Relaxed structures from a DFT study of interstitial H at the I1 stacking fault on (0001) in AlN (P63mc)

They can include metastable forms and reference structures, such as a clean host or a free molecule. Learned potentials proposed many of the starting structures, and made any amorphous part.

A guest at one site (Al132HN132, charge +1), relaxed in r2SCAN:
265
Lattice="9.3213 -5.3817 0 0 10.7633 0 -1.5536 0.8969 27.4203" pbc="T T T"
N 4.659 -2.69 1.884
N 7.77 -2.692 1.887
N 0.002 0.001 1.888
N 3.106 0.001 1.888
N 6.213 0.001 1.884
N 1.554 2.689 1.888
N 4.659 2.69 1.887
N 7.77 2.692 1.884
N 0.001 5.379 1.884
N 3.108 5.379 1.884
N 6.217 5.383 1.884
N 1.554 8.075 1.887
Al 7.77 -4.486 2.47
Al 3.108 -1.792 2.47
Al 6.215 -1.794 2.462
Al 1.554 0.897 2.474
Al 4.659 0.896 2.47
Al 7.768 0.897 2.462
Al 0.003 3.587 2.47
Al 3.106 3.587 2.47
Al 6.215 3.588 2.462
Al 1.554 6.278 2.462
Al 4.661 6.279 2.462
Al 0.001 8.972 2.47
N 7.772 -4.487 4.377
N 3.108 -1.789 4.377
N 6.215 -1.794 4.362
N 1.554 0.897 4.384
N 4.657 0.894 4.377
N 7.768 0.897 4.362
N 0.005 3.586 4.377
N 3.103 3.586 4.377
N 6.214 3.587 4.362
N 1.554 6.279 4.362
N 4.661 6.279 4.362
N 0 8.974 4.377
Al 4.665 -2.692 4.942
Al 7.766 -2.689 4.943
Al 6.218 -0.002 4.942
Al 4.664 2.692 4.943
Al 7.765 2.689 4.942
Al 0.001 5.386 4.942
Al 3.107 5.386 4.942
Al 6.211 5.379 4.942
Al 1.554 8.069 4.943
Al 0.003 0.001 4.963
Al 3.105 0.001 4.964
Al 1.554 2.688 4.963
N 4.666 -2.693 6.843
N 7.762 -2.687 6.844
N 6.219 -0.003 6.843
N 4.667 2.694 6.844
N 7.764 2.688 6.843
N 0.001 5.387 6.843
N 3.108 5.387 6.843
N 6.21 5.379 6.843
N 1.554 8.066 6.844
N 0.007 0.004 6.89
N 3.101 0.004 6.89
N 1.554 2.684 6.89
Al 6.211 -1.792 7.432
Al 4.68 0.905 7.417
Al 7.768 0.897 7.43
Al -0.016 3.6 7.417
Al 3.125 3.6 7.417
Al 6.218 3.59 7.432
Al 1.554 6.274 7.432
Al 4.661 6.279 7.43
Al 7.749 6.287 7.417
Al -0.002 8.949 7.417
Al 3.11 8.949 7.417
Al 1.554 0.897 7.467
N 6.209 -1.791 9.337
N 4.692 0.908 9.315
N 7.768 0.897 9.334
N -0.025 3.609 9.315
N 3.133 3.609 9.315
N 6.22 3.591 9.337
N 1.554 6.272 9.337
N 4.661 6.279 9.334
N 7.737 6.29 9.315
N -0.006 8.937 9.315
N 3.114 8.937 9.315
N 1.554 0.897 9.494
Al 3.212 -0.061 9.85
Al 1.554 2.812 9.85
Al -0.104 10.703 9.85
Al 7.758 -2.685 9.924
Al 6.231 -0.001 9.931
Al 4.671 2.697 9.924
Al 7.759 2.678 9.931
Al -0.006 5.396 9.931
Al 3.115 5.396 9.931
Al 6.199 5.381 9.931
Al 1.554 8.061 9.924
Al 4.67 8.059 9.931
Al 1.554 0.897 11.593
N 4.659 -2.69 11.831
N 7.77 -2.692 11.823
N 3.137 -0.017 11.766
N 6.213 0.002 11.831
N 1.554 2.725 11.766
N 4.659 2.69 11.823
N 7.771 2.691 11.831
N 0 5.379 11.831
N 3.108 5.379 11.831
N 6.216 5.384 11.831
N 1.554 8.075 11.823
N -0.029 10.746 11.766
Al 7.768 -4.479 12.426
Al 6.213 -1.793 12.428
Al 4.662 0.903 12.426
Al 7.768 0.897 12.43
Al -0.005 3.585 12.426
Al 3.113 3.585 12.426
Al 6.216 3.589 12.428
Al 1.554 6.277 12.428
Al 4.661 6.279 12.43
Al 0.005 8.966 12.426
Al 3.103 8.966 12.426
H 1.555 0.897 13.571
N 7.774 -4.484 14.335
N 3.104 -1.789 14.335
N 6.214 -1.794 14.337
N 4.655 0.898 14.335
N 7.768 0.897 14.337
N 0.003 3.582 14.335
N 3.105 3.582 14.335
N 6.215 3.588 14.337
N 1.554 6.278 14.337
N 4.661 6.279 14.337
N 0.004 8.974 14.335
N 1.554 0.897 14.58
Al 4.662 -0.897 14.955
Al 7.766 -0.893 14.951
Al -0.05 1.823 15.008
Al 3.158 1.823 15.008
Al 6.219 1.794 14.951
Al 1.554 4.485 14.955
Al 4.663 4.488 14.951
Al 7.768 4.485 14.955
Al -0.002 7.172 14.951
Al 3.11 7.172 14.951
Al 6.211 7.176 14.95
Al 1.554 9.809 15.008
N 6.215 -3.589 16.844
N 4.66 -0.896 16.849
N 7.77 -0.897 16.844
N 6.214 1.793 16.844
N 1.554 4.484 16.849
N 4.66 4.485 16.844
N 7.769 4.485 16.849
N 0 7.177 16.844
N 3.108 7.177 16.844
N -0.009 1.799 16.881
N 3.117 1.799 16.881
N 1.554 9.855 16.881
Al 6.216 -1.795 17.448
Al 7.768 0.897 17.448
Al 6.213 3.587 17.448
Al 1.554 6.28 17.448
Al 4.661 6.279 17.448
Al 1.554 0.897 17.468
Al 4.669 0.894 17.465
Al -0.001 3.596 17.465
Al 3.109 3.596 17.465
Al 7.76 6.276 17.465
Al -0.006 8.964 17.465
Al 3.114 8.964 17.465
N 6.216 -1.794 19.342
N 7.768 0.897 19.342
N 6.214 3.587 19.342
N 1.554 6.28 19.342
N 4.661 6.279 19.342
N 3.111 -1.796 19.353
N 1.554 0.897 19.354
N 4.664 0.895 19.353
N 0.001 3.592 19.353
N 3.108 3.592 19.353
N 7.765 6.277 19.353
N -0.003 8.968 19.353
Al 6.213 -3.587 19.946
Al 4.664 -0.899 19.949
Al 7.767 -0.895 19.946
Al -0.001 1.795 19.947
Al 3.109 1.795 19.947
Al 6.217 1.795 19.946
Al 1.554 4.488 19.949
Al 4.663 4.486 19.946
Al 7.765 4.483 19.949
Al 0 7.173 19.946
Al 3.108 7.173 19.946
Al 1.554 9.864 19.947
N 6.214 -3.587 21.839
N 1.554 -0.898 21.84
N 4.662 -0.897 21.841
N 7.767 -0.896 21.839
N 0 1.794 21.84
N 3.108 1.794 21.84
N 6.216 1.795 21.84
N 1.554 4.486 21.841
N 4.662 4.485 21.839
N 7.767 4.484 21.841
N 0.001 7.174 21.839
N 3.108 7.174 21.84
Al 7.768 -4.484 22.434
Al 3.108 -1.795 22.434
Al 6.215 -1.794 22.436
Al 1.554 0.897 22.433
Al 4.662 0.897 22.434
Al 7.768 0.897 22.435
Al 0 3.588 22.434
Al 3.108 3.588 22.434
Al 6.215 3.588 22.436
Al 1.554 6.279 22.436
Al 4.661 6.279 22.435
Al 0 8.969 22.434
N 7.768 -4.485 24.33
N 3.108 -1.794 24.33
N 6.215 -1.794 24.331
N 1.554 0.897 24.329
N 4.661 0.897 24.33
N 7.768 0.897 24.331
N 0 3.588 24.33
N 3.108 3.588 24.33
N 6.214 3.588 24.331
N 1.554 6.279 24.331
N 4.661 6.279 24.331
N 0 8.969 24.33
Al 6.215 -3.588 24.921
Al 1.554 -0.897 24.92
Al 4.661 -0.897 24.92
Al 7.769 -0.897 24.921
Al 0.001 1.794 24.92
Al 3.107 1.794 24.92
Al 6.215 1.794 24.921
Al 1.554 4.484 24.92
Al 4.661 4.485 24.921
Al 7.769 4.485 24.92
Al 0 7.176 24.921
Al 3.108 7.176 24.921
N 6.216 -3.588 26.819
N 1.554 -0.896 26.818
N 4.662 -0.897 26.819
N 7.769 -0.898 26.819
N 0.001 1.794 26.819
N 3.107 1.794 26.818
N 6.215 1.794 26.819
N 1.554 4.484 26.819
N 4.661 4.484 26.82
N 7.769 4.486 26.819
N 0 7.176 26.82
N 3.108 7.176 26.819
Al 3.107 -1.793 27.403
Al 6.216 -1.794 27.405
Al -1.552 0.897 27.406
Al 1.553 0.897 27.406
Al 4.66 0.898 27.403
Al 0.001 3.587 27.406
Al 3.107 3.587 27.405
Al 6.216 3.588 27.404
Al -1.553 6.278 27.404
Al 1.554 6.277 27.404
Al 4.662 6.279 27.404
Al 0.001 8.971 27.405

A guest at one site (Al132HN132, charge +1), relaxed in r2SCAN:
265
Lattice="9.3213 -5.3817 0 0 10.7633 0 -1.5536 0.8969 27.4203" pbc="T T T"
N 4.663 -2.689 1.885
N 7.77 -2.689 1.885
N 0.003 0.002 1.885
N 3.11 0.002 1.887
N 6.216 0.002 1.887
N 1.556 2.693 1.887
N 4.663 2.693 1.889
N 7.77 2.693 1.887
N 0.002 5.383 1.885
N 3.109 5.383 1.887
N 6.217 5.383 1.887
N 1.556 8.074 1.885
Al 7.771 -4.482 2.469
Al 3.11 -1.792 2.47
Al 6.217 -1.793 2.469
Al 1.556 0.899 2.47
Al 4.663 0.899 2.472
Al 7.771 0.898 2.469
Al 0.002 3.59 2.47
Al 3.11 3.589 2.472
Al 6.217 3.59 2.472
Al 1.555 6.281 2.469
Al 4.663 6.281 2.469
Al 0.003 8.972 2.469
N 7.773 -4.481 4.372
N 3.111 -1.792 4.372
N 6.218 -1.792 4.372
N 1.557 0.899 4.373
N 4.664 0.9 4.378
N 7.772 0.898 4.371
N 0.003 3.59 4.372
N 3.111 3.59 4.378
N 6.218 3.59 4.378
N 1.556 6.282 4.372
N 4.664 6.282 4.372
N 0.005 8.973 4.372
Al 7.776 2.692 4.949
Al 6.219 5.389 4.95
Al 4.664 -2.687 4.954
Al 7.772 -2.688 4.954
Al 0.004 0.003 4.954
Al 3.109 0.001 4.953
Al 6.221 0 4.951
Al 1.555 2.692 4.953
Al 4.665 2.694 4.957
Al 0.004 5.384 4.954
Al 3.11 5.387 4.951
Al 1.558 8.075 4.954
N 4.665 -2.687 6.859
N 7.773 -2.687 6.859
N 0.005 0.003 6.861
N 3.109 0.001 6.859
N 6.222 0 6.856
N 1.555 2.693 6.859
N 4.668 2.695 6.875
N 7.779 2.692 6.854
N 0.005 5.384 6.859
N 3.111 5.389 6.856
N 6.22 5.392 6.854
N 1.559 8.076 6.859
Al 7.775 -4.479 7.439
Al 3.111 -1.794 7.439
Al 6.22 -1.793 7.439
Al 1.557 0.9 7.44
Al 4.667 0.887 7.422
Al 7.774 0.898 7.437
Al 0.002 3.592 7.439
Al 3.101 3.599 7.423
Al 6.236 3.601 7.413
Al 1.556 6.284 7.439
Al 4.665 6.284 7.437
Al 0.008 8.973 7.439
N 7.774 -4.48 9.345
N 3.113 -1.792 9.347
N 6.219 -1.792 9.346
N 4.67 0.899 9.337
N 7.772 0.899 9.344
N 0.004 3.592 9.347
N 3.113 3.596 9.338
N 6.243 3.605 9.327
N 1.557 6.282 9.346
N 4.664 6.282 9.344
N 0.006 8.973 9.345
N 1.562 0.902 9.351
Al 4.697 2.712 9.766
Al 4.666 -2.688 9.93
Al 7.772 -2.689 9.929
Al 0.004 0.003 9.93
Al 3.112 -0.005 9.92
Al 6.225 -0.003 9.927
Al 1.552 2.698 9.92
Al 7.782 2.69 9.921
Al 0.005 5.385 9.93
Al 3.109 5.393 9.927
Al 6.22 5.396 9.921
Al 1.557 8.076 9.929
H 3.724 2.15 11.474
N 4.662 -2.686 11.834
N 7.773 -2.703 11.832
N 3.123 0.016 11.836
N 6.236 -0.018 11.836
N 4.574 2.641 11.796
N 1.575 2.697 11.837
N 7.742 2.685 11.828
N 0.004 5.381 11.835
N 3.101 5.41 11.836
N 6.196 5.363 11.828
N 1.545 8.084 11.832
N -0.001 10.763 11.833
Al 6.225 -1.816 12.434
Al 1.545 0.893 12.439
Al 7.779 0.89 12.436
Al -0.007 3.587 12.431
Al 6.232 3.599 12.431
Al 1.539 6.3 12.434
Al 4.659 6.292 12.436
Al 7.765 6.271 12.429
Al -0.009 8.972 12.429
Al 3.102 8.965 12.431
Al 4.707 0.772 12.505
Al 3.021 3.691 12.504
N 6.21 -1.799 14.341
N 1.549 0.895 14.339
N 7.764 0.894 14.34
N -0.004 3.584 14.338
N 6.187 3.573 14.315
N 1.547 6.278 14.341
N 4.656 6.277 14.34
N 7.758 6.271 14.335
N -0.012 8.966 14.335
N 3.101 8.969 14.338
N 4.661 0.886 14.362
N 3.097 3.595 14.362
Al 7.758 4.479 14.948
Al 4.656 -0.918 14.974
Al 7.763 -0.901 14.956
Al -0.009 1.789 14.954
Al 3.096 1.788 14.963
Al 6.218 1.786 14.966
Al 1.532 4.492 14.974
Al 4.655 4.492 14.966
Al -0.006 7.175 14.957
Al 3.1 7.174 14.956
Al 6.211 7.172 14.957
Al 1.544 9.862 14.954
N 7.763 -0.9 16.847
N -0.006 1.79 16.844
N 3.103 1.792 16.848
N 6.21 1.793 16.849
N 4.657 4.482 16.849
N 7.757 4.479 16.838
N -0.005 7.173 16.847
N 3.102 7.173 16.847
N 6.209 7.173 16.847
N 1.547 9.863 16.844
N 4.655 -0.902 16.855
N 1.546 4.483 16.855
Al 1.547 0.893 17.45
Al 7.762 6.274 17.447
Al -0.007 8.967 17.447
Al 6.211 -1.798 17.454
Al 4.656 0.894 17.453
Al 7.765 0.894 17.452
Al -0.008 3.583 17.453
Al 3.102 3.586 17.453
Al 6.209 3.585 17.456
Al 1.548 6.279 17.454
Al 4.656 6.278 17.452
Al 3.099 8.966 17.453
N 6.211 -1.796 19.344
N 1.55 0.895 19.341
N 4.657 0.895 19.343
N 7.764 0.895 19.343
N -0.005 3.585 19.343
N 3.103 3.586 19.343
N 6.21 3.586 19.344
N 1.549 6.278 19.344
N 4.656 6.277 19.343
N 7.764 6.275 19.339
N -0.005 8.968 19.339
N 3.102 8.967 19.343
Al 4.657 -0.899 19.943
Al 7.764 -0.899 19.944
Al -0.004 1.791 19.942
Al 3.103 1.792 19.943
Al 6.211 1.792 19.944
Al 1.549 4.483 19.942
Al 4.657 4.483 19.944
Al 7.764 4.483 19.944
Al -0.004 7.175 19.943
Al 3.103 7.174 19.944
Al 6.211 7.173 19.943
Al 1.549 9.865 19.942
N 4.658 -0.898 21.836
N 7.765 -0.898 21.836
N -0.003 1.792 21.835
N 3.104 1.793 21.836
N 6.212 1.793 21.836
N 1.551 4.484 21.835
N 4.658 4.484 21.836
N 7.765 4.484 21.836
N -0.003 7.175 21.836
N 3.105 7.174 21.836
N 6.212 7.174 21.836
N 1.551 9.865 21.835
Al 6.212 -1.795 22.432
Al 1.551 0.896 22.432
Al 4.658 0.896 22.432
Al 7.766 0.896 22.433
Al -0.002 3.587 22.432
Al 3.105 3.587 22.432
Al 6.212 3.587 22.433
Al 1.551 6.278 22.432
Al 4.658 6.278 22.433
Al 7.766 6.278 22.433
Al -0.002 8.969 22.433
Al 3.105 8.969 22.432
N 7.767 -4.485 24.328
N 3.106 -1.794 24.328
N 6.213 -1.794 24.328
N 1.553 0.897 24.327
N 4.66 0.897 24.328
N 7.767 0.897 24.328
N -0.001 3.587 24.327
N 3.106 3.588 24.328
N 6.213 3.588 24.328
N 1.553 6.278 24.328
N 4.66 6.278 24.328
N -0.001 8.969 24.328
Al 6.213 -3.588 24.92
Al 1.553 -0.897 24.92
Al 4.66 -0.897 24.92
Al 7.767 -0.897 24.92
Al -0.001 1.794 24.92
Al 3.106 1.794 24.92
Al 6.213 1.794 24.92
Al 1.553 4.485 24.92
Al 4.66 4.485 24.92
Al 7.767 4.485 24.92
Al -0.001 7.175 24.92
Al 3.106 7.175 24.92
N 6.215 -3.587 26.818
N 1.554 -0.896 26.818
N 4.661 -0.896 26.818
N 7.769 -0.896 26.818
N 0.001 1.795 26.818
N 3.108 1.795 26.818
N 6.215 1.795 26.818
N 1.554 4.485 26.818
N 4.661 4.485 26.819
N 7.768 4.485 26.818
N 0.001 7.176 26.818
N 3.108 7.176 26.818
Al 3.108 -1.793 27.405
Al 6.215 -1.793 27.405
Al -1.553 0.898 27.405
Al 1.555 0.898 27.406
Al 4.661 0.898 27.406
Al 0.001 3.589 27.406
Al 3.108 3.589 27.407
Al 6.215 3.589 27.406
Al -1.553 6.279 27.405
Al 1.554 6.279 27.406
Al 4.662 6.279 27.406
Al 0.001 8.97 27.405

A guest at one site (Al132HN132, charge +1), relaxed in r2SCAN:
265
Lattice="9.3213 -5.3817 0 0 10.7633 0 -1.5536 0.8969 27.4203" pbc="T T T"
N 4.66 -2.685 1.882
N 7.767 -2.686 1.882
N 0 0.005 1.882
N 3.107 0.004 1.883
N 6.214 0.005 1.882
N 1.554 2.696 1.888
N 4.66 2.696 1.888
N 7.769 2.695 1.882
N -0.001 5.387 1.881
N 3.107 5.387 1.888
N 6.215 5.387 1.881
N 1.553 8.079 1.882
Al 7.768 -4.48 2.463
Al 3.107 -1.789 2.464
Al 6.214 -1.789 2.463
Al 1.553 0.899 2.462
Al 4.661 0.899 2.462
Al 7.767 0.902 2.463
Al -0.003 3.594 2.461
Al 3.107 3.593 2.466
Al 6.217 3.594 2.461
Al 1.55 6.286 2.459
Al 4.664 6.286 2.459
Al 0 8.975 2.463
N 7.769 -4.479 4.368
N 3.107 -1.788 4.37
N 6.214 -1.788 4.369
N 1.553 0.899 4.369
N 4.661 0.899 4.369
N 7.767 0.903 4.368
N -0.005 3.595 4.366
N 3.107 3.596 4.384
N 6.218 3.595 4.366
N 1.548 6.289 4.364
N 4.666 6.289 4.364
N 0 8.976 4.369
Al 4.662 -2.682 4.949
Al 7.765 -2.686 4.949
Al -0.003 0.004 4.949
Al 6.216 0.004 4.949
Al 1.541 2.692 4.932
Al 4.673 2.692 4.932
Al 7.77 2.696 4.949
Al -0.003 5.388 4.947
Al 3.107 5.407 4.923
Al 6.217 5.388 4.947
Al 1.552 8.082 4.949
Al 3.107 0.005 4.95
N 1.55 2.7 6.846
N 4.664 2.7 6.846
N 3.107 5.414 6.837
N 4.66 -2.684 6.856
N 7.766 -2.686 6.855
N -0.002 0.006 6.857
N 3.107 0.01 6.86
N 6.215 0.006 6.857
N 7.769 2.695 6.855
N -0.001 5.386 6.854
N 6.215 5.386 6.854
N 1.553 8.08 6.856
Al 3.107 3.628 7.277
Al 7.768 -4.479 7.44
Al 3.107 -1.788 7.44
Al 6.213 -1.789 7.438
Al 1.547 0.899 7.43
Al 4.667 0.899 7.43
Al 7.768 0.903 7.44
Al -0.009 3.595 7.435
Al 6.222 3.595 7.435
Al 1.545 6.29 7.431
Al 4.669 6.29 7.431
Al 0.001 8.974 7.438
H 3.109 2.5 8.996
N 7.772 -4.481 9.345
N 3.107 -1.794 9.344
N 6.2 -1.796 9.341
N 1.559 0.919 9.347
N 4.654 0.92 9.347
N 7.763 0.901 9.345
N 3.107 3.488 9.301
N -0.027 3.597 9.343
N 6.241 3.597 9.344
N 1.56 6.253 9.338
N 4.654 6.253 9.338
N 0.014 8.967 9.342
Al 7.742 -2.691 9.943
Al 6.214 -0.007 9.94
Al 7.793 2.691 9.943
Al -0.014 5.386 9.945
Al 3.107 5.402 9.94
Al 6.228 5.386 9.945
Al 1.56 8.066 9.939
Al 4.654 8.066 9.939
Al -0.001 10.756 9.94
Al 3.107 -0.008 9.953
Al 1.42 2.669 10.014
Al 4.794 2.67 10.014
N 7.765 -2.693 11.838
N 3.107 -0.003 11.843
N 6.21 -0.004 11.835
N 7.771 2.688 11.838
N -0.003 5.376 11.838
N 3.107 5.35 11.813
N 6.218 5.376 11.838
N 1.557 8.059 11.833
N 4.657 8.059 11.833
N 0.004 10.759 11.835
N 1.543 2.689 11.863
N 4.671 2.689 11.863
Al 7.771 -4.488 12.442
Al 6.208 -1.801 12.441
Al 7.764 0.894 12.442
Al 1.551 6.268 12.437
Al 4.663 6.268 12.437
Al 0.006 8.963 12.441
Al 3.107 8.96 12.442
Al 1.552 0.882 12.457
Al 4.662 0.882 12.457
Al -0.018 3.592 12.463
Al 3.107 3.576 12.461
Al 6.232 3.592 12.463
N 6.211 -1.799 14.343
N 7.767 0.892 14.344
N 1.557 6.27 14.338
N 4.658 6.27 14.338
N 7.769 6.274 14.344
N 0.003 8.964 14.343
N 3.107 8.964 14.344
N 1.554 0.892 14.352
N 4.661 0.892 14.352
N -0.004 3.585 14.355
N 3.107 3.582 14.351
N 6.218 3.585 14.355
Al 4.66 -0.904 14.963
Al 7.762 -0.9 14.964
Al -0.002 1.789 14.965
Al 3.107 1.787 14.968
Al 6.216 1.789 14.965
Al 1.552 4.481 14.965
Al 4.662 4.481 14.965
Al 7.773 4.482 14.964
Al 0.001 7.17 14.957
Al 3.107 7.17 14.958
Al 6.213 7.17 14.957
Al 1.555 9.859 14.963
N 0.001 7.171 16.848
N 3.107 7.171 16.849
N 6.213 7.171 16.848
N 4.66 -0.901 16.852
N 7.766 -0.9 16.853
N 0 1.79 16.854
N 3.107 1.791 16.856
N 6.215 1.79 16.854
N 1.554 4.482 16.853
N 4.661 4.482 16.853
N 7.77 4.482 16.853
N 1.554 9.862 16.852
Al 6.213 -1.798 17.452
Al 1.553 0.893 17.454
Al 4.661 0.893 17.454
Al 7.769 0.894 17.452
Al -0.001 3.585 17.452
Al 3.107 3.585 17.454
Al 6.215 3.585 17.453
Al 1.554 6.276 17.452
Al 4.66 6.276 17.452
Al 7.767 6.276 17.452
Al 0.001 8.965 17.452
Al 3.107 8.965 17.452
N 6.214 -1.796 19.345
N 1.553 0.895 19.346
N 4.661 0.895 19.346
N 7.768 0.895 19.345
N 0 3.586 19.345
N 3.107 3.586 19.346
N 6.214 3.586 19.345
N 1.554 6.277 19.345
N 4.66 6.277 19.345
N 7.767 6.277 19.345
N 0 8.967 19.345
N 3.107 8.967 19.345
Al 4.661 -0.899 19.942
Al 7.768 -0.899 19.942
Al 0 1.792 19.942
Al 3.107 1.792 19.942
Al 6.214 1.792 19.942
Al 1.553 4.483 19.942
Al 4.661 4.483 19.942
Al 7.768 4.483 19.941
Al 0 7.174 19.942
Al 3.107 7.174 19.942
Al 6.214 7.174 19.942
Al 1.554 9.864 19.942
N 6.214 -3.588 21.838
N 1.554 -0.897 21.837
N 4.661 -0.897 21.837
N 7.768 -0.897 21.837
N 0 1.794 21.837
N 3.107 1.794 21.837
N 6.214 1.794 21.837
N 1.553 4.485 21.837
N 4.661 4.485 21.837
N 7.768 4.485 21.837
N 0 7.175 21.838
N 3.107 7.175 21.838
Al 7.768 -4.485 22.429
Al 3.107 -1.794 22.43
Al 6.214 -1.794 22.429
Al 1.553 0.897 22.429
Al 4.66 0.897 22.429
Al 7.768 0.897 22.43
Al 0 3.588 22.43
Al 3.107 3.588 22.43
Al 6.214 3.588 22.429
Al 1.553 6.278 22.43
Al 4.66 6.279 22.43
Al 0 8.969 22.429
N 7.768 -4.483 24.327
N 3.107 -1.793 24.328
N 6.214 -1.792 24.327
N 1.553 0.899 24.328
N 4.66 0.899 24.327
N 7.768 0.898 24.328
N 0 3.589 24.328
N 3.107 3.589 24.328
N 6.214 3.589 24.327
N 1.553 6.28 24.328
N 4.66 6.28 24.328
N 0 8.971 24.328
Al 6.214 -3.586 24.915
Al 1.553 -0.895 24.915
Al 4.661 -0.895 24.915
Al 7.768 -0.895 24.916
Al 0 1.796 24.916
Al 3.107 1.796 24.916
Al 6.214 1.796 24.915
Al 1.553 4.486 24.917
Al 4.66 4.486 24.916
Al 7.768 4.487 24.915
Al 0 7.177 24.916
Al 3.107 7.177 24.916
N 6.214 -3.585 26.815
N 1.553 -0.893 26.815
N 4.661 -0.894 26.815
N 7.768 -0.894 26.817
N 0 1.798 26.817
N 3.107 1.798 26.817
N 6.214 1.797 26.815
N 1.553 4.488 26.819
N 4.66 4.487 26.817
N 7.768 4.488 26.815
N 0 7.179 26.817
N 3.107 7.179 26.817
Al 7.767 -4.482 27.399
Al 3.107 -1.79 27.399
Al 6.214 -1.791 27.399
Al 1.553 0.9 27.4
Al 4.661 0.9 27.399
Al 7.767 0.9 27.399
Al 0 3.591 27.402
Al 3.107 3.591 27.402
Al 6.215 3.591 27.399
Al 1.553 6.282 27.402
Al 4.661 6.282 27.399
Al 0 8.974 27.399
